Relaxed structures: Pm-3m TbHg(100) on Fm-3m VN(100)

5 cells of TbHg(100) on 8 of VN(100), with [02-1] along [001]; the film is strained by −0.8% and −0.8% in the plane and +1.0% along its normal. The learned potential PET-MAD placed the film on the substrate, for up to three pairs of terminations. DFT then relaxed up to 6 Å on each side of the interface, with the rest of the substrate held and the rest of the film rigid, and the same atoms of each slab alone.

The slab of Fm-3m VN(100) alone (48 N and 48 V atoms), relaxed in r2SCAN+rVV10:
96
Lattice="5.7975 5.7975 0 -5.7975 5.7975 0 0 0 24" pbc="T T F"
N -2.894 2.902 6.761
N 0.005 2.902 6.761
N -5.793 5.801 6.761
N -2.894 5.801 6.761
N 0.005 5.801 6.761
N 2.903 5.801 6.761
N -2.894 8.699 6.761
N 0.005 8.699 6.761
V -1.449 1.45 7.009
V 1.45 1.45 7.009
V -4.348 4.349 7.009
V -1.449 4.349 7.009
V 1.45 4.349 7.009
V 4.349 4.349 7.009
V -1.449 7.248 7.009
V 1.45 7.248 7.009
V 0.002 2.895 8.811
V -2.897 5.794 8.811
V 0.002 5.794 8.811
V 2.901 5.794 8.811
V -2.897 8.693 8.811
V 0.002 8.693 8.811
V 2.901 8.693 8.811
V 0.002 11.591 8.811
N -1.445 1.447 8.922
N -4.344 4.346 8.922
N -1.445 4.346 8.922
N 1.453 4.346 8.922
N -4.344 7.245 8.922
N -1.445 7.245 8.922
N 1.453 7.245 8.922
N -1.445 10.143 8.922
N 0 0 10.957
V -1.449 1.449 10.957
V 1.449 1.449 10.957
N -2.899 2.899 10.957
N 0 2.899 10.957
N 2.899 2.899 10.957
V -4.348 4.348 10.957
V -1.449 4.348 10.957
V 1.449 4.348 10.957
V 4.348 4.348 10.957
N -2.899 5.798 10.957
N 0 5.798 10.957
N 2.899 5.798 10.957
V -1.449 7.247 10.957
V 1.449 7.247 10.957
N 0 8.696 10.957
V -0.017 0.178 12.941
V 0.014 2.702 12.936
V -2.915 3.099 12.928
N -1.311 4.338 12.935
N 4.321 4.473 12.934
V -2.886 5.608 12.93
V 0.244 5.775 12.875
V 2.658 5.813 12.875
N -1.424 7.114 12.93
N 4.209 7.255 12.929
V -2.721 8.677 12.945
V -0.178 8.708 12.95
N 1.469 4.214 13.018
N -4.242 7.225 13.01
N 1.431 7.375 13.017
N 1.337 10.162 13.009
V -1.342 1.45 14.884
V -1.557 4.346 14.899
V -1.407 7.317 14.891
V -1.496 10.083 14.906
N -0.001 2.952 15.006
N -0.008 5.771 14.984
N 2.912 5.825 14.98
N -2.888 5.861 15.002
N -2.923 8.648 15.024
N 2.904 8.639 15
N 0.028 8.743 15.026
N -0.005 11.532 15.007
V 1.372 1.441 15.101
V -4.256 4.354 15.1
V 1.505 4.355 15.103
V 1.407 7.236 15.097
V 0.087 2.843 16.888
V 2.812 2.945 16.913
V -2.967 5.735 16.891
V 0.087 5.837 16.878
V 2.816 5.766 16.878
V -5.723 5.87 16.892
V 0.089 8.641 16.911
V 2.819 8.733 16.885
N -1.427 1.446 17.031
N -1.473 4.35 17.026
N 4.315 4.351 17.032
N -1.418 7.244 17.031
N 1.408 4.345 17.236
N -4.291 7.242 17.238
N 1.49 7.247 17.242
N 1.399 10.147 17.227

The strained slab of Pm-3m TbHg(100) alone (20 Hg and 20 Tb atoms), relaxed in r2SCAN+rVV10:
40
Lattice="5.7975 5.7975 0 -5.7975 5.7975 0 0 0 25.92" pbc="T T F"
Tb 2.737 2.871 6.726
Tb -0.742 4.028 6.726
Tb -4.22 5.19 6.728
Tb 3.898 6.349 6.73
Tb 0.422 7.507 6.726
Hg 0.42 1.711 8.255
Hg 1.577 5.187 8.255
Hg -1.899 6.349 8.25
Hg 2.738 8.669 8.256
Hg -0.741 9.824 8.253
Tb 2.738 2.868 10.256
Tb -0.742 4.029 10.256
Tb -4.22 5.188 10.256
Tb 3.897 6.346 10.255
Tb 0.418 7.507 10.256
Hg 0.418 1.709 12.066
Hg 1.577 5.187 12.066
Hg -1.901 6.346 12.066
Hg 2.737 8.665 12.066
Hg -0.742 9.825 12.066
Tb 2.737 2.868 13.932
Tb -0.742 4.027 13.932
Tb -4.22 5.187 13.932
Tb 3.896 6.347 13.932
Tb 0.418 7.506 13.932
Hg 0.419 1.715 15.8
Hg 1.579 5.193 15.8
Hg -1.9 6.353 15.8
Hg 2.738 8.672 15.8
Hg -0.74 9.831 15.8
Tb 2.737 2.865 17.69
Tb -0.742 4.024 17.69
Tb -4.22 5.184 17.69
Tb 3.896 6.343 17.69
Tb 0.418 7.503 17.69
Hg 0.417 1.703 19.366
Hg 1.576 5.181 19.366
Hg -1.902 6.341 19.366
Hg 2.736 8.66 19.366
Hg -0.743 9.819 19.366
